Relaxed point defects in Ga2GeS (I-42d)

Each is one defect in a periodic cell, named by the atoms that it adds and removes. Nearby atoms may have rearranged, and its site needn't be the most stable one. Unless it was free, the lattice is the bulk crystal's, which may come from another functional.

One interstitial Ge atom (Ga24Ge13S12, charge +2), loosely relaxed in r2SCAN:
49
Lattice="2.7908 -8.3723 -5.6654 2.7908 8.3723 -5.6654 8.3723 -2.7908 5.6654" pbc="T T T"
Ge 5.515 -2.811 -8.548
Ga 6.942 -1.254 -7.392
Ga 3.988 1.533 -7.315
Ga 4.179 -4.165 -7.063
S 5.955 0.605 -6.276
S 5.59 -5.579 -5.684
Ge 2.823 -2.742 -5.677
S 5.562 5.564 -5.673
Ge 8.174 -2.643 -5.637
Ge 6.4 -0.911 -4.572
Ga 4.132 -6.932 -4.302
Ga 12.545 -4.178 -4.304
Ga 9.779 -1.384 -4.339
Ga 4.084 4.227 -4.345
Ga 6.992 -4.264 -4.183
Ga 7.184 1.706 -4.061
Ga 4.131 -1.652 -3.974
S 5.648 -8.303 -2.967
Ge 2.713 -5.535 -2.949
S 11.081 -2.816 -2.923
S 11.093 2.795 -2.853
Ge 8.429 -5.612 -2.811
Ge 8.337 -0.162 -2.826
Ge 2.778 -0.051 -2.807
S 5.482 2.822 -2.831
S 5.541 -3.062 -2.599
Ga 6.824 4.319 -1.478
Ga 9.775 -9.791 -1.424
Ga 6.999 -6.97 -1.436
Ga 9.779 -4.197 -1.406
Ga 1.337 -1.412 -1.406
Ga 4.156 1.318 -1.393
Ga 9.633 1.469 -1.405
Ga 4.05 -4.407 -1.301
Ga 6.922 -1.503 -1.339
Ge 11.068 0.016 -0.07
S 8.381 -8.359 -0.022
Ge 5.71 -5.533 0.003
S 8.408 -2.79 0.035
Ge 5.612 0.005 -0.019
S 8.238 2.871 -0.044
Ga 9.758 -6.887 1.351
Ga 6.958 -4.106 1.443
Ga 4.223 -1.385 1.351
Ga 9.837 -1.411 1.418
Ga 6.968 1.367 1.425
Ge 5.535 -2.731 2.837
S 8.405 -0.019 2.824
Ge 8.362 -2.787 5.651

One interstitial Ge atom (Ga24Ge13S12, charge +4), loosely relaxed in r2SCAN:
49
Lattice="2.7908 -8.3723 -5.6654 2.7908 8.3723 -5.6654 8.3723 -2.7908 5.6654" pbc="T T T"
Ge 5.603 -2.746 -8.586
Ga 4.242 1.629 -7.394
Ga 7.036 -1.391 -7.206
Ga 4.326 -4.096 -7.08
S 5.661 0.225 -5.948
S 5.669 -5.525 -5.684
Ge 8.344 -2.743 -5.719
Ge 2.787 2.684 -5.637
Ge 8.406 2.67 -5.597
S 5.617 5.533 -5.646
Ge 3.442 -0.183 -5.289
Ga 12.627 -4.184 -4.367
Ga 4.247 -6.925 -4.327
Ga 9.716 -1.349 -4.342
Ga 7.069 -4.119 -4.23
Ga 6.988 1.365 -4.182
Ga 4.189 4.137 -4.244
Ga 3.651 -2.149 -3.432
Ge 2.914 -5.331 -3.051
S 11.188 -2.705 -3.018
S 5.619 -8.287 -2.877
Ge 8.444 -5.549 -2.797
Ge 8.325 -0.099 -2.844
Ge 2.779 0.14 -2.798
S 11.1 2.73 -2.813
S 5.614 2.81 -2.845
S 5.667 -2.887 -2.61
Ga 9.815 -9.792 -1.468
Ga 9.744 -3.947 -1.504
Ga 7.015 -6.938 -1.418
Ga 1.389 -1.55 -1.414
Ga 9.673 1.279 -1.425
Ga 4.325 1.441 -1.378
Ga 6.982 4.249 -1.409
Ga 4.24 -4.314 -1.276
Ga 6.985 -1.345 -1.325
S 8.38 -8.397 -0.059
Ge 0.109 0.045 -0.079
Ge 11.147 -5.585 0.003
S 8.391 2.801 -0.048
S 8.344 -2.786 0.078
Ge 5.609 0.035 0.069
Ga 9.588 -6.925 1.33
Ga 6.868 -4.191 1.446
Ga 4.212 -1.364 1.435
Ga 6.997 1.476 1.415
Ga 9.604 -1.316 1.5
Ge 5.572 -2.756 2.845
S 8.367 0.119 2.89

One interstitial Ge atom (Ga24Ge13S12, charge -2), loosely relaxed in r2SCAN:
49
Lattice="2.7908 -8.3723 -5.6654 2.7908 8.3723 -5.6654 8.3723 -2.7908 5.6654" pbc="T T T"
Ge 5.479 -2.769 -8.506
Ge 5.532 2.77 -8.504
Ga 7.35 -1.817 -7.436
Ga 4.198 1.303 -7.124
Ga 4.135 -4.145 -7.045
S 7.383 -0.256 -5.883
S 5.533 -5.593 -5.682
Ge 8.513 -3.023 -5.672
S 11.05 0.029 -5.695
Ge 2.85 2.739 -5.733
S 5.507 5.588 -5.696
Ge 13.817 -2.763 -5.638
Ge 8.313 2.879 -5.562
Ge 5.295 0.277 -5.276
Ga 9.391 -1.22 -4.361
Ga 4.104 -6.983 -4.286
Ga 6.993 -4.246 -4.265
Ga 4.022 4.212 -4.275
Ga 4.12 -1.475 -4.19
Ga 12.484 -4.079 -4.129
Ga 6.77 1.699 -4.03
S 5.65 -8.427 -3.139
Ge 8.302 -5.632 -2.786
S 5.572 -2.835 -2.832
S 11.022 -2.731 -2.829
Ge 2.721 -0.066 -2.786
Ge 8.291 0.225 -2.795
S 5.436 3.034 -2.617
Ga 7.019 -1.339 -1.485
Ga 9.68 -9.764 -1.424
Ga 6.789 -6.946 -1.385
Ga 4.153 -4.241 -1.413
Ga 9.76 -4.229 -1.439
Ga 1.274 -1.328 -1.363
Ga 9.819 1.346 -1.354
Ga 4.157 1.354 -1.437
Ga 7.182 4.111 -1.319
Ge 5.618 -0.012 -0.076
Ge 11.091 -5.599 0.033
S 8.398 -2.754 -0.037
S 8.471 2.7 0.098
Ga 4.261 -1.442 1.265
Ga 9.738 -7.018 1.391
Ga 6.988 -4.108 1.383
Ga 9.847 -1.391 1.414
Ga 6.895 1.373 1.434
S 8.354 -5.567 2.825
Ge 5.565 -2.786 2.803
S 8.351 -0.01 2.828

One interstitial Ge atom (Ga24Ge13S12, charge -4), loosely relaxed in r2SCAN:
49
Lattice="2.7908 -8.3723 -5.6654 2.7908 8.3723 -5.6654 8.3723 -2.7908 5.6654" pbc="T T T"
Ge 5.529 -3.007 -8.483
S 8.359 -0.072 -8.505
Ge 5.529 2.786 -8.511
Ga 4.077 1.398 -7.159
Ga 6.876 -1.49 -7.13
Ga 4.263 -4.244 -6.819
S 5.501 -0.046 -5.768
Ge 8.319 -2.824 -5.726
S 5.673 -5.683 -5.575
Ge 2.889 -2.735 -5.585
S 11.021 0.001 -5.587
Ge 2.89 8.173 -5.51
Ga 6.968 1.322 -4.399
Ga 9.595 -1.379 -4.275
Ga 4.275 4.235 -4.343
Ga 4.15 -7.01 -4.203
Ga 12.578 -4.344 -4.219
Ga 7.021 -4.2 -4.189
Ga 4.118 -1.346 -4.095
Ge 2.847 0.464 -3.209
Ge 8.494 -5.71 -3.009
S 11.118 -2.859 -2.909
S 5.569 -2.836 -2.883
Ge 8.342 0.069 -2.881
S 5.639 2.821 -2.921
S 10.848 -8.222 -1.938
Ga 1.25 -0.854 -1.857
Ga 9.857 1.545 -1.654
Ga 6.979 4.406 -1.635
Ga 7.029 -6.979 -1.531
Ga 9.802 -4.438 -1.486
Ga 4.177 -4.178 -1.483
Ga 4.253 1.306 -1.503
Ga 9.718 -9.974 -1.049
Ga 7.495 -1.11 -0.989
S 8.395 3.051 -0.297
Ge 5.511 -5.685 -0.182
S 8.329 -3.189 -0.213
Ge 11.211 0.197 -0.146
Ge 5.631 0.051 -0.031
S 2.929 -2.792 0.056
Ge 9.007 -0.111 0.743
Ga 6.823 -4.264 1.22
Ga 7.229 1.445 1.214
Ga 9.801 -6.987 1.336
Ga 4.306 -1.353 1.346
Ga 8.675 -1.85 2.309
S 8.402 -5.421 2.618
Ge 5.744 -2.681 2.731

One interstitial Ge atom (Ga24Ge13S12, charge +1, atomic moments summing to 0.6 μB), relaxed in r2SCAN:
49
Lattice="2.7908 -8.3723 -5.6654 2.7908 8.3723 -5.6654 8.3723 -2.7908 5.6654" pbc="T T T"
Ge 5.502 -2.801 -8.569
Ga 6.979 -1.313 -7.404
Ga 4.019 1.502 -7.29
Ga 4.176 -4.139 -7.058
S 5.99 0.561 -6.282
S 5.568 -5.586 -5.686
Ge 13.911 -2.786 -5.661
Ge 2.832 -2.712 -5.661
Ge 8.192 -2.678 -5.698
S 5.557 5.567 -5.668
Ge 6.434 -0.934 -4.551
Ga 9.73 -1.369 -4.352
Ga 4.12 -6.942 -4.292
Ga 12.515 -4.176 -4.286
Ga 4.082 4.224 -4.336
Ga 6.984 -4.247 -4.221
Ga 7.115 1.683 -4.075
Ga 4.155 -1.554 -3.998
S 5.653 -8.311 -2.978
Ge 2.715 -5.534 -2.933
S 11.067 -2.805 -2.923
Ge 8.408 -5.601 -2.829
Ge 8.313 -0.115 -2.827
Ge 2.743 -0.041 -2.789
S 5.476 2.837 -2.83
S 11.113 2.796 -2.845
Ge 8.33 5.613 -2.825
S 5.533 -3.049 -2.609
Ga 9.761 -9.788 -1.428
Ga 6.986 -6.954 -1.427
Ga 9.776 -4.204 -1.417
Ga 6.923 -1.496 -1.352
Ga 1.326 -1.386 -1.385
Ga 4.151 1.324 -1.405
Ga 9.678 1.417 -1.416
Ga 6.866 4.28 -1.435
Ga 4.073 -4.393 -1.306
Ge 11.098 -0.008 -0.059
S 8.287 2.828 -0.053
S 8.386 -8.341 -0.02
Ge 5.687 -5.541 0.034
S 8.41 -2.785 0.026
Ge 5.607 0.004 -0.028
Ga 9.782 -6.876 1.355
Ga 6.969 -4.109 1.443
Ga 4.239 -1.394 1.355
Ga 9.824 -1.397 1.435
Ga 6.96 1.376 1.413
S 8.388 0.001 2.833

One interstitial Ge atom (Ga24Ge13S12, charge +3, atomic moments summing to 0.6 μB), loosely relaxed in r2SCAN:
49
Lattice="2.7908 -8.3723 -5.6654 2.7908 8.3723 -5.6654 8.3723 -2.7908 5.6654" pbc="T T T"
Ge 5.594 -2.746 -8.569
Ga 4.235 1.626 -7.328
Ga 7.018 -1.399 -7.176
Ga 4.301 -4.113 -7.093
S 5.699 0.221 -5.897
S 5.637 -5.561 -5.703
Ge 8.354 -2.747 -5.711
Ge 8.42 2.71 -5.596
Ge 2.794 2.769 -5.649
S 5.61 5.558 -5.648
Ge 3.428 -0.162 -5.306
Ga 4.209 -6.94 -4.305
Ga 7.057 -4.164 -4.276
Ga 12.595 -4.172 -4.322
Ga 9.721 -1.355 -4.32
Ga 7.023 1.387 -4.182
Ga 4.19 4.175 -4.242
Ga 3.732 -2.123 -3.53
Ge 2.891 -5.373 -3.002
S 11.165 -2.722 -2.967
S 5.596 -8.316 -2.873
Ge 8.386 -5.583 -2.841
Ge 8.352 -0.068 -2.833
Ge 2.781 0.085 -2.773
S 5.604 2.808 -2.845
S 11.122 2.769 -2.824
S 5.688 -2.913 -2.638
Ga 9.727 -4.069 -1.531
Ga 9.79 -9.781 -1.444
Ga 6.988 -6.945 -1.422
Ga 1.368 -1.486 -1.391
Ga 9.697 1.33 -1.423
Ga 4.308 1.406 -1.396
Ga 6.979 4.253 -1.422
Ga 4.23 -4.303 -1.283
Ga 7.012 -1.352 -1.337
Ge 11.125 -5.578 -0.063
S 8.373 -8.376 -0.041
Ge 0.05 0.042 -0.039
Ge 5.619 0.017 0.045
S 8.375 2.816 -0.036
S 8.39 -2.786 0.053
Ga 9.654 -6.924 1.352
Ga 6.911 -4.157 1.427
Ga 4.221 -1.36 1.431
Ga 6.985 1.458 1.404
Ga 9.675 -1.304 1.495
Ge 5.581 -2.756 2.836
S 8.363 0.098 2.881

One interstitial Ge atom (Ga24Ge13S12, charge -1, atomic moments summing to 0.6 μB), loosely relaxed in r2SCAN:
49
Lattice="2.7908 -8.3723 -5.6654 2.7908 8.3723 -5.6654 8.3723 -2.7908 5.6654" pbc="T T T"
Ge 5.467 -2.835 -8.588
Ge 5.519 2.788 -8.497
Ga 7.29 -1.683 -7.655
Ga 4.246 1.297 -7.1
Ga 4.134 -4.123 -7.042
S 7.434 -0.56 -5.753
S 5.534 -5.561 -5.694
Ge 13.831 -2.745 -5.67
S 11.083 -0.006 -5.675
S 5.512 5.599 -5.695
Ge 8.298 2.826 -5.578
Ge 8.395 -2.86 -5.534
Ge 5.33 0.183 -5.284
Ga 4.075 -6.922 -4.321
Ga 4.066 4.159 -4.311
Ga 6.926 -4.23 -4.202
Ga 12.505 -4.117 -4.222
Ga 4.084 -1.478 -4.141
Ga 9.698 -1.352 -4.15
Ga 6.843 1.604 -4.043
S 5.644 -8.329 -3.144
Ge 8.309 -5.618 -2.79
S 5.541 -2.83 -2.777
S 11.107 -2.798 -2.792
Ge 2.707 -0.036 -2.778
Ge 8.354 0.139 -2.8
S 11.115 2.809 -2.83
S 5.477 2.993 -2.688
Ga 9.706 -9.75 -1.464
Ga 7.025 -1.349 -1.463
Ga 6.839 -6.959 -1.371
Ga 4.136 -4.244 -1.393
Ga 9.739 -4.245 -1.394
Ga 1.277 -1.33 -1.377
Ga 4.154 1.376 -1.446
Ga 7.005 4.29 -1.391
Ga 9.777 1.375 -1.336
Ge 11.205 -0.065 -0.09
Ge 5.624 0.031 -0.094
S 8.376 -2.776 -0.009
S 8.372 2.798 0.028
Ge 11.09 -5.604 0.059
Ga 4.259 -1.392 1.243
Ga 9.717 -7.008 1.416
Ga 6.944 -4.15 1.395
Ga 9.832 -1.385 1.41
Ga 6.903 1.412 1.414
Ge 5.547 -2.739 2.772
S 8.357 0.029 2.811

One interstitial Ge atom (Ga24Ge13S12, charge -3, atomic moments summing to 0.5 μB), loosely relaxed in r2SCAN:
49
Lattice="2.7908 -8.3723 -5.6654 2.7908 8.3723 -5.6654 8.3723 -2.7908 5.6654" pbc="T T T"
Ge 5.666 -0.12 -11.185
Ge 5.568 -2.96 -8.451
S 8.359 -0.015 -8.502
Ge 5.535 2.821 -8.492
Ga 6.917 -1.445 -7.106
Ga 4.119 1.413 -7.127
Ga 4.284 -4.194 -6.811
Ge 8.339 2.688 -5.775
Ge 8.36 -2.771 -5.697
S 5.538 -0.015 -5.745
Ge 2.838 2.937 -5.75
S 5.685 -5.639 -5.553
Ge 2.871 -2.719 -5.579
S 11.067 0.02 -5.571
Ga 7.029 1.311 -4.309
Ga 4.267 4.211 -4.282
Ga 4.159 -6.954 -4.198
Ga 12.629 -4.313 -4.211
Ga 7.089 -4.222 -4.218
Ga 9.678 -1.383 -4.225
Ga 4.101 -1.275 -4.149
Ge 2.802 0.499 -3.229
Ge 8.548 -5.763 -3.046
S 11.163 -2.851 -2.887
S 5.557 -2.829 -2.879
S 5.678 2.821 -2.893
Ge 8.373 0.008 -2.772
S 10.97 -8.224 -2.051
Ga 1.314 -0.867 -1.784
Ga 9.892 1.53 -1.584
Ga 7.003 4.415 -1.581
Ga 7.051 -6.949 -1.519
Ga 9.813 -4.432 -1.518
Ga 4.243 1.316 -1.538
Ga 4.146 -4.207 -1.382
Ga 7.002 -1.451 -1.403
Ga 9.745 -9.905 -1.105
S 8.215 -3.187 -0.371
S 8.426 3.055 -0.276
Ge 5.574 -0.012 -0.083
S 2.872 -2.791 0.06
Ge 8.956 -0.215 0.702
Ga 7.195 1.393 1.079
Ga 6.854 -4.227 1.267
Ga 9.795 -6.931 1.39
Ga 4.247 -1.352 1.358
Ga 8.608 -1.948 2.285
S 8.399 -5.427 2.652
Ge 5.715 -2.652 2.737

One interstitial Ga atom (Ga25Ge12S12, charge +3), loosely relaxed in r2SCAN:
49
Lattice="2.7908 -8.3723 -5.6654 2.7908 8.3723 -5.6654 8.3723 -2.7908 5.6654" pbc="T T T"
S 8.345 0 -8.492
Ge 5.716 -2.841 -8.431
Ga 4.232 1.341 -7.172
Ga 7.034 -1.306 -6.976
Ga 4.226 -4.189 -6.937
Ge 2.784 -2.769 -5.653
S 5.565 0.025 -5.656
S 11.14 -0.007 -5.65
Ge 2.86 2.833 -5.718
S 5.596 -5.619 -5.614
Ge 8.345 -2.837 -5.645
Ga 9.727 -1.4 -4.275
Ga 4.336 4.182 -4.275
Ga 4.141 -6.963 -4.21
Ga 6.967 -4.191 -4.213
Ga 12.63 -4.094 -4.249
Ga 4.174 -1.414 -4.241
Ga 7.037 1.414 -4.24
Ge 8.322 -5.564 -2.792
Ge 2.779 -5.531 -2.827
S 5.566 -2.797 -2.838
S 11.146 -2.816 -2.83
Ge 8.348 -0.052 -2.85
Ge 2.828 -0.017 -2.824
S 5.591 2.76 -2.832
Ga 9.792 1.379 -1.578
Ga 6.908 4.26 -1.497
Ga 6.951 -6.965 -1.397
Ga 4.208 -4.215 -1.405
Ga 9.76 -4.238 -1.415
Ga 1.402 -1.387 -1.442
Ga 6.959 -1.392 -1.422
Ga 4.178 1.375 -1.407
Ga 9.674 -9.85 -1.326
Ge 5.587 -5.573 0.003
S 2.82 -2.772 -0.028
S 8.369 -2.802 -0.041
Ge 0.071 0.021 -0.024
Ge 5.542 -0.043 -0.038
S 8.378 2.788 -0.014
Ga 9.781 -6.982 1.397
Ga 6.951 -4.17 1.393
Ga 9.796 -1.522 1.389
Ga 4.188 -1.388 1.427
Ga 6.754 1.401 1.402
Ga 9.825 1.401 1.438
S 8.387 -5.55 2.789
Ge 5.589 -2.783 2.805
S 8.354 -0.007 2.807

One interstitial Ga atom (Ga25Ge12S12, charge +1), loosely relaxed in r2SCAN:
49
Lattice="2.7908 -8.3723 -5.6654 2.7908 8.3723 -5.6654 8.3723 -2.7908 5.6654" pbc="T T T"
Ge 5.657 -0.053 -11.242
S 8.35 0.002 -8.491
Ge 5.577 -2.854 -8.443
Ga 4.157 1.419 -7.139
Ga 4.171 -4.315 -6.964
Ga 6.938 -1.352 -7.027
Ge 2.813 -2.809 -5.66
Ge 8.336 -2.777 -5.689
S 5.523 0.036 -5.682
S 5.638 -5.635 -5.616
S 11.174 -0.038 -5.641
Ga 9.705 -1.369 -4.278
Ga 7.006 1.404 -4.265
Ga 4.209 4.22 -4.298
Ga 4.16 -6.956 -4.207
Ga 7.069 -4.229 -4.243
Ga 12.568 -4.124 -4.229
Ga 4.198 -1.454 -4.236
S 5.555 2.809 -2.905
Ge 8.431 -5.651 -2.842
Ge 2.781 -5.547 -2.818
S 5.632 -2.833 -2.838
S 11.116 -2.794 -2.832
Ge 2.882 -0.065 -2.793
Ge 8.348 -0.005 -2.842
Ga 6.865 4.388 -1.622
Ga 9.69 1.499 -1.52
Ga 7.006 -6.986 -1.416
Ga 9.769 -4.261 -1.405
Ga 4.223 -4.229 -1.405
Ga 1.421 -1.377 -1.396
Ga 6.983 -1.382 -1.41
Ga 4.243 1.386 -1.433
Ga 9.698 -10.009 -1.262
S 8.361 3.123 -0.301
Ge 5.617 -5.604 -0.013
S 2.848 -2.769 -0.003
S 8.395 -2.812 -0.014
Ge 5.652 0.064 -0.024
Ge 11.119 0.051 -0.032
Ga 9.788 -6.972 1.418
Ga 6.937 -4.167 1.391
Ga 4.241 -1.278 1.373
Ga 7.069 1.39 1.411
Ga 9.506 1.398 1.437
Ga 9.826 -1.531 1.484
Ge 5.571 -2.717 2.729
S 8.383 -5.536 2.809
S 8.407 -0.351 3.131

S in place of one Ge atom (Ga24Ge11S13, charge +2), relaxed in r2SCAN:
48
Lattice="2.7908 -8.3723 -5.6654 2.7908 8.3723 -5.6654 8.3723 -2.7908 5.6654" pbc="T T T"
Ge 5.652 -2.8 -8.496
Ge 5.51 2.783 -8.48
Ga 4.173 -4.128 -7.087
Ga 6.973 -1.398 -7.056
Ga 4.159 1.382 -7.058
S 5.553 -5.596 -5.689
Ge 2.796 -2.763 -5.67
Ge 8.361 -2.794 -5.673
S 13.947 -2.787 -5.664
Ge 8.375 2.773 -5.662
S 5.559 -0.006 -5.648
Ga 9.73 -1.4 -4.264
Ga 4.172 4.155 -4.266
Ga 4.164 -6.902 -4.217
Ga 12.563 -4.269 -4.201
Ga 6.983 -4.175 -4.243
Ga 4.132 -1.397 -4.216
Ga 7.007 1.379 -4.247
S 5.537 -8.377 -2.897
S 11.187 -2.801 -2.894
Ge 8.369 -5.567 -2.848
S 5.565 -2.786 -2.831
Ge 8.386 -0.005 -2.841
Ge 2.794 0.068 -2.82
S 5.583 2.781 -2.845
S 11.163 2.831 -2.78
Ge 8.371 5.518 -2.846
Ga 9.694 -9.771 -1.472
Ga 6.978 -6.938 -1.442
Ga 4.211 -4.238 -1.44
Ga 9.757 -4.221 -1.421
Ga 1.471 -1.383 -1.446
Ga 6.993 -1.371 -1.427
Ga 4.222 1.373 -1.402
Ga 9.778 1.353 -1.423
Ga 6.944 4.204 -1.42
S 8.398 -8.394 0.001
S 2.792 -2.783 0.009
S 8.382 -2.785 0.002
Ge 5.618 0.007 -0.011
Ge 11.154 -0.008 0
S 8.402 2.816 -0.026
Ga 9.811 -6.946 1.408
Ga 6.976 -4.191 1.386
Ga 4.255 -1.371 1.419
Ga 9.774 -1.385 1.417
Ga 6.944 1.417 1.418
S 8.374 -0.02 2.881

S in place of one Ga atom (Ga23Ge12S13, charge +3), loosely relaxed in r2SCAN:
48
Lattice="2.7908 -8.3723 -5.6654 2.7908 8.3723 -5.6654 8.3723 -2.7908 5.6654" pbc="T T T"
Ge 5.672 -2.743 -8.552
Ge 5.492 2.616 -8.52
S 8.485 -0.238 -8.303
Ga 4.042 -4.043 -7.186
Ga 6.967 -1.461 -6.985
Ga 4.131 1.305 -7.007
S 5.785 -5.138 -6.084
Ge 8.485 -2.81 -5.625
S 5.594 -0.017 -5.621
Ge 2.809 2.777 -5.639
Ge 13.875 -2.877 -5.534
S 3.881 -6.965 -4.364
Ga 6.914 -4.137 -4.306
Ga 7.041 1.392 -4.264
Ga 4.226 4.167 -4.292
Ga 9.764 -1.37 -4.202
Ga 4.116 -1.336 -4.225
Ga 12.369 -4.223 -4.127
Ge 8.361 -5.579 -2.88
S 5.528 -2.812 -2.857
S 5.663 2.816 -2.896
Ge 8.364 0.017 -2.807
Ge 2.789 0.068 -2.783
S 11.071 -2.837 -2.743
Ga 6.958 -7.019 -1.491
Ga 4.236 -4.336 -1.492
Ga 4.208 1.513 -1.463
Ga 9.678 -9.702 -1.438
Ga 9.601 -4.194 -1.357
Ga 6.921 -1.369 -1.437
Ga 9.839 1.341 -1.431
Ga 7.003 4.201 -1.439
Ga 1.511 -1.356 -1.317
S 8.429 -8.353 0.043
Ge 5.653 -5.639 -0.004
Ge 11.128 -5.505 -0.005
S 2.877 -2.866 -0.015
S 8.319 -2.749 0.021
Ge 5.524 0.05 -0.041
S 8.401 2.788 -0.018
Ga 6.931 1.416 1.339
Ga 9.834 -6.953 1.404
Ga 7.036 -4.259 1.418
Ga 9.783 -1.389 1.431
Ga 4.275 -1.397 1.462
Ge 5.675 -2.875 2.823
S 8.329 0.031 2.813
S 8.464 -5.57 2.897

S in place of one Ga atom (Ga23Ge12S13, charge +1), loosely relaxed in r2SCAN:
48
Lattice="2.7908 -8.3723 -5.6654 2.7908 8.3723 -5.6654 8.3723 -2.7908 5.6654" pbc="T T T"
Ge 5.621 -2.776 -8.478
S 8.362 -0.042 -8.464
Ge 5.424 2.65 -8.495
Ga 7.076 -1.436 -7.088
Ga 4.333 -4.189 -7.005
Ga 4.134 1.27 -7.001
S 5.869 -5.447 -5.772
Ge 8.462 -2.761 -5.655
Ge 13.671 -2.848 -5.677
Ge 2.807 2.769 -5.65
Ge 8.37 2.759 -5.684
Ge 2.892 -2.798 -5.634
S 5.622 -0.034 -5.638
S 3.398 -6.584 -4.767
Ga 7.144 -4.174 -4.26
Ga 4.159 4.182 -4.261
Ga 4.193 -1.385 -4.196
Ga 9.769 -1.351 -4.247
Ga 7.02 1.39 -4.24
Ga 12.483 -4.274 -4.148
S 5.629 2.805 -2.86
Ge 8.352 5.55 -2.863
Ge 8.4 -5.611 -2.802
S 5.631 -2.81 -2.845
S 11.115 -2.839 -2.796
Ge 8.386 -0.002 -2.817
Ge 2.859 0.057 -2.783
S 11.146 2.856 -2.78
Ga 9.637 -9.649 -1.517
Ga 6.916 -6.996 -1.521
Ga 4.225 -4.26 -1.535
Ga 9.779 -4.286 -1.355
Ga 7.014 -1.4 -1.387
Ga 1.426 -1.291 -1.403
Ga 9.789 1.344 -1.402
Ga 4.296 1.415 -1.388
Ga 6.997 4.187 -1.394
S 2.772 -2.813 -0.061
S 8.363 -8.306 0.001
S 8.417 -2.817 0.028
Ge 5.619 -0.041 0.017
S 8.374 2.739 0.014
Ga 9.77 -6.898 1.411
Ga 6.952 -4.192 1.386
Ga 9.821 -1.404 1.457
Ga 4.165 -1.335 1.454
Ga 6.96 1.355 1.452
S 8.42 0.006 2.89

S in place of one Ga atom (Ga23Ge12S13, charge +2, atomic moments summing to 0.6 μB), loosely relaxed in r2SCAN:
48
Lattice="2.7908 -8.3723 -5.6654 2.7908 8.3723 -5.6654 8.3723 -2.7908 5.6654" pbc="T T T"
Ge 5.645 -2.718 -8.568
Ge 5.441 2.622 -8.514
S 8.464 -0.145 -8.358
Ga 4.183 -4.067 -7.14
Ga 7.018 -1.448 -7.047
Ga 4.11 1.287 -7.004
S 5.83 -5.231 -5.975
Ge 2.821 -2.749 -5.656
Ge 13.769 -2.885 -5.601
Ge 8.452 -2.788 -5.642
S 5.598 -0.019 -5.639
Ge 2.802 2.775 -5.642
S 3.706 -6.901 -4.483
Ga 7.023 -4.157 -4.261
Ga 7.02 1.398 -4.254
Ga 4.198 4.196 -4.299
Ga 12.373 -4.242 -4.159
Ga 4.156 -1.36 -4.209
Ga 9.75 -1.37 -4.222
S 5.644 2.832 -2.898
Ge 8.372 -5.606 -2.827
S 5.573 -2.818 -2.846
S 11.068 -2.843 -2.772
Ge 8.363 0.008 -2.819
Ge 2.83 0.066 -2.779
Ge 8.433 5.503 -2.835
Ga 9.658 -9.647 -1.491
Ga 6.969 -7.022 -1.471
Ga 4.234 -4.33 -1.52
Ga 6.954 -1.375 -1.412
Ga 9.812 1.333 -1.426
Ga 4.24 1.497 -1.434
Ga 6.991 4.194 -1.406
Ga 9.672 -4.239 -1.343
Ga 1.485 -1.326 -1.348
S 8.414 -8.35 0.045
Ge 5.627 -5.63 -0.004
S 2.853 -2.844 -0.041
S 8.361 -2.773 0.03
Ge 5.556 0.025 -0.022
S 8.37 2.754 -0.009
Ga 9.821 -6.926 1.416
Ga 7.011 -4.239 1.407
Ga 9.804 -1.401 1.448
Ga 6.934 1.387 1.396
Ga 4.248 -1.364 1.47
S 8.375 0.034 2.848
S 8.427 -5.557 2.887

Ga in place of one S atom (Ga25Ge12S11, charge +1), relaxed in r2SCAN:
48
Lattice="2.7908 -8.3723 -5.6654 2.7908 8.3723 -5.6654 8.3723 -2.7908 5.6654" pbc="T T T"
Ge 5.564 -2.858 -8.646
Ga 6.933 -1.358 -7.384
Ga 4.215 1.334 -7.371
Ga 4.231 -4.118 -7.092
S 5.614 -5.524 -5.654
Ge 2.938 -2.625 -5.676
Ge 8.25 -2.634 -5.724
Ga 5.562 -0.024 -5.692
Ge 2.899 2.612 -5.688
S 5.578 5.547 -5.659
Ge 8.249 2.65 -5.596
Ga 9.739 -1.292 -4.35
Ga 4.168 -6.927 -4.316
Ga 12.542 -4.205 -4.321
Ga 4.2 4.088 -4.306
Ga 7.033 -4.109 -4.229
Ga 4.239 -1.349 -3.992
Ga 6.937 1.32 -3.992
S 11.085 -2.782 -2.986
S 5.611 -8.331 -2.948
Ge 2.802 -5.518 -2.933
Ge 8.381 -5.537 -2.806
Ge 8.427 -0.071 -2.753
S 11.16 2.77 -2.823
Ge 8.336 5.598 -2.82
S 5.587 -2.847 -2.703
Ge 2.749 -0.012 -2.708
S 5.544 2.796 -2.74
Ga 9.802 -9.79 -1.463
Ga 6.944 -6.924 -1.42
Ga 4.145 -4.29 -1.365
Ga 9.794 -4.163 -1.407
Ga 9.83 1.331 -1.392
Ga 6.927 4.262 -1.402
Ga 1.351 -1.414 -1.349
Ga 7.021 -1.423 -1.337
Ga 4.165 1.364 -1.332
S 8.423 -8.315 -0.055
Ge 11.146 -11.146 -0.001
Ge 5.621 -0.001 0.006
S 8.339 2.784 -0.04
S 8.346 -2.855 0.082
Ga 9.848 -6.861 1.349
Ga 4.234 -1.402 1.375
Ga 6.936 1.412 1.445
Ga 6.867 -4.257 1.474
Ga 9.813 -1.456 1.455
S 8.41 0.024 2.827
